Relaxed point defects in NbMgO3 (P-1)

Each is one defect in a periodic cell, named by the atoms that it adds and removes. Nearby atoms may have rearranged, and its site needn't be the most stable one. Unless it was free, the lattice is the bulk crystal's, which may come from another functional.

One interstitial H atom (HMg16Nb16O48, charge +1), loosely relaxed in r2SCAN:
81
Lattice="-4.7626 3.2824 8.3598 -0.223 -6.0618 8.3552 6.4459 3.615 8.2944" pbc="T T T"
Mg 1.441 0.787 3.546
O -0.465 0.692 4.464
O 2.258 0.017 5.256
Nb -1.416 -0.795 5.489
O 0.03 -1.985 5.986
O 0.696 2.416 6.504
Nb 2.149 1.235 7.01
O -1.532 0.398 7.251
Mg 1.321 -2.244 7.742
Mg -0.957 2.393 7.727
Mg 4.651 2.591 7.735
O 1.22 -0.259 8.047
O -0.585 -2.352 8.648
O 2.744 2.488 8.598
O -2.872 2.285 8.654
Mg -0.717 -0.375 8.943
O -0.121 1.64 9.447
O 5.464 1.796 9.439
O 2.181 -2.981 9.473
Nb 1.805 1.012 9.611
Nb -1.535 -3.848 9.661
Nb -3.824 0.812 9.667
O 3.246 -0.208 10.149
O -0.066 -5.019 10.169
O -2.363 -0.368 10.178
O 0.548 -0.641 10.71
O -1.697 4.013 10.651
O 3.911 4.219 10.663
Nb 2.002 -1.736 11.172
Nb -0.226 2.86 11.223
Nb 5.383 3.062 11.176
O -1.628 -2.642 11.433
O -3.914 2.027 11.426
O 1.694 2.199 11.387
Mg -1.092 -0.596 11.928
Mg 2.277 4.237 11.882
Mg 4.551 -0.3 11.995
O 1.165 -3.289 12.2
O -1.17 1.373 12.232
O 4.401 1.609 12.201
O -2.99 -0.703 12.823
O 2.672 -0.553 12.767
O 0.359 4.12 12.792
Mg -0.795 -3.401 13.129
Mg -3.089 1.28 13.132
Mg 2.513 1.46 13.11
O -0.215 -1.373 13.588
O 5.38 -1.201 13.605
O 3.089 3.475 13.603
Nb 1.713 -2.041 13.796
Nb -0.585 2.629 13.813
Nb -3.894 -2.205 13.862
O 3.171 -3.213 14.294
O 0.876 1.441 14.311
O -2.449 -3.393 14.351
O 3.793 1.179 14.84
O -1.807 1.007 14.873
O 1.533 5.86 14.878
Nb -0.339 -0.174 15.328
Nb 5.261 0.021 15.356
Nb 2.976 4.659 15.362
O -4.013 -0.982 15.613
O 1.582 -0.844 15.559
O -0.691 3.845 15.572
Mg 2.151 1.19 16.07
O -1.326 -1.68 16.331
O 4.331 -1.484 16.375
O 2.029 3.168 16.383
O 0.212 1.05 16.955
Mg -3.234 -1.81 17.29
Mg 2.419 -1.592 17.273
Mg 0.119 3.051 17.27
O 2.986 0.438 17.774
Nb -0.727 -0.511 17.894
O 0.773 -1.581 18.494
O 1.333 2.705 19.048
H 0.18 1.208 19.306
Nb 2.91 1.635 19.549
O -0.612 0.796 19.727
O 1.948 0.155 20.572
Mg 0.088 0.017 21.534

One interstitial H atom (HMg16Nb16O48, charge -1), loosely relaxed in r2SCAN:
81
Lattice="-4.7626 3.2824 8.3598 -0.223 -6.0618 8.3552 6.4459 3.615 8.2944" pbc="T T T"
Mg 1.425 0.8 3.502
O -0.552 0.784 4.307
O 2.329 -0.013 5.134
Nb -1.234 -0.702 5.531
O 0.089 -2.116 5.954
H 0.367 0.196 6.237
O 0.649 2.513 6.521
Nb 1.972 1.101 6.945
O -1.594 0.411 7.343
Mg 1.316 -2.312 7.711
Mg -0.979 2.428 7.744
Mg 4.562 2.542 7.659
O 1.289 -0.386 8.167
O 2.648 2.46 8.512
O -0.601 -2.377 8.615
O -2.912 2.327 8.62
Mg -0.688 -0.402 8.972
O 2.146 -3.033 9.444
O -0.112 1.639 9.43
O 5.451 1.804 9.384
Nb -1.552 -3.875 9.617
Nb -3.825 0.817 9.636
Nb 1.819 0.975 9.618
O -0.073 -5.024 10.123
O -2.348 -0.34 10.162
O 3.306 -0.158 10.171
O 3.876 4.172 10.597
O 0.587 -0.638 10.706
O -1.677 4.022 10.673
Nb 2.066 -1.788 11.212
Nb -0.201 2.863 11.2
Nb 5.364 3.038 11.151
O -1.631 -2.631 11.385
O -3.915 2.043 11.404
O 1.732 2.209 11.385
Mg -1.05 -0.609 11.9
Mg 4.567 -0.415 11.873
Mg 2.302 4.224 11.881
O 1.115 -3.286 12.214
O -1.115 1.353 12.214
O 4.536 1.553 12.257
O -2.955 -0.734 12.807
O 2.659 -0.543 12.794
O 0.403 4.109 12.784
Mg -0.802 -3.351 13.118
Mg -3.047 1.253 13.09
Mg 2.621 1.471 13.109
O -0.226 -1.352 13.589
O 5.368 -1.223 13.563
O 3.185 3.483 13.573
Nb -3.921 -2.214 13.834
Nb 1.711 -2.055 13.82
Nb -0.55 2.625 13.818
O -2.459 -3.387 14.332
O 3.139 -3.261 14.255
O 0.926 1.448 14.299
O 1.494 5.848 14.83
O -1.789 1.006 14.857
O 3.82 1.214 14.869
Nb 5.249 0.007 15.303
Nb 2.971 4.671 15.308
Nb -0.328 -0.167 15.356
O -4.023 -1.029 15.601
O 1.593 -0.825 15.56
O -0.765 3.812 15.554
Mg 2.159 1.206 16.053
O 4.3 -1.505 16.329
O 2.017 3.188 16.345
O -1.293 -1.647 16.383
O 0.238 1.091 16.947
Mg 0.119 3.072 17.248
Mg -3.199 -1.772 17.289
Mg 2.393 -1.634 17.25
O 2.975 0.428 17.751
Nb -0.697 -0.407 17.969
O 0.768 -1.573 18.483
O 1.43 2.806 19.001
Nb 2.895 1.642 19.514
O -0.778 0.806 19.733
O 1.96 0.143 20.537
Mg 0.039 0.028 21.431

One interstitial H atom (HMg16Nb16O48, atomic moments summing to 0.9 μB), loosely relaxed in r2SCAN:
81
Lattice="-4.7626 3.2824 8.3598 -0.223 -6.0618 8.3552 6.4459 3.615 8.2944" pbc="T T T"
Mg 1.425 0.794 3.554
O -0.493 0.674 4.45
O 2.243 0.014 5.256
Nb -1.428 -0.816 5.475
O 0.032 -1.993 5.991
O 0.707 2.42 6.503
Nb 2.159 1.218 7.024
O -1.507 0.401 7.232
Mg 1.341 -2.246 7.747
Mg -0.923 2.462 7.74
Mg 4.671 2.59 7.72
O 1.226 -0.268 8.05
O -0.556 -2.363 8.644
O 2.759 2.469 8.603
O -2.825 2.334 8.651
Mg -0.703 -0.377 8.925
O -0.116 1.653 9.426
O 5.479 1.832 9.401
O 2.233 -2.964 9.456
Nb 1.805 0.995 9.633
Nb -1.511 -3.849 9.671
Nb -3.793 0.835 9.672
O -2.362 -0.385 10.122
O 3.254 -0.219 10.135
O -0.033 -5.011 10.163
O 0.524 -0.617 10.694
O -1.655 4.11 10.73
O 3.926 4.212 10.655
Nb 1.974 -1.79 11.168
Nb -0.238 2.864 11.17
Nb 5.377 3.026 11.16
O -1.714 -2.644 11.416
O -3.903 2.049 11.416
O 1.693 2.176 11.397
Mg -1.165 -0.627 11.856
Mg 4.517 -0.435 11.911
Mg 2.283 4.176 11.884
O 1.05 -3.279 12.214
O -1.202 1.376 12.197
O 4.419 1.547 12.187
O -3.045 -0.731 12.744
O 2.596 -0.552 12.766
O 0.357 4.104 12.773
Mg -0.843 -3.414 13.101
Mg -3.114 1.247 13.108
Mg 2.518 1.423 13.089
O -0.261 -1.352 13.58
O 5.382 -1.225 13.592
O 3.092 3.446 13.608
Nb -3.895 -2.206 13.843
Nb 1.709 -2.064 13.794
Nb -0.606 2.624 13.777
O 3.164 -3.21 14.32
O 0.859 1.428 14.275
O -2.404 -3.337 14.396
O -1.84 0.971 14.811
O 3.809 1.15 14.828
O 1.544 5.85 14.876
Nb -0.375 -0.207 15.26
Nb 5.286 0.002 15.359
Nb 3.019 4.681 15.369
O 1.563 -0.834 15.541
O -3.984 -0.985 15.609
O -0.684 3.843 15.551
Mg 2.15 1.201 16.012
O 4.358 -1.499 16.372
O 2.056 3.185 16.379
O -1.155 -1.572 16.459
O 0.139 1.104 16.808
Mg 2.442 -1.607 17.246
Mg -3.1 -1.705 17.338
Mg 0.143 3.099 17.263
O 3.029 0.416 17.681
Nb -0.492 -0.234 18.162
O 0.804 -1.67 18.475
H 1.007 0.585 18.745
O 1.384 2.897 19.031
Nb 2.738 1.551 19.481
O -0.875 0.773 19.891
O 2.014 0.052 20.669
Mg 0.075 0.009 21.526
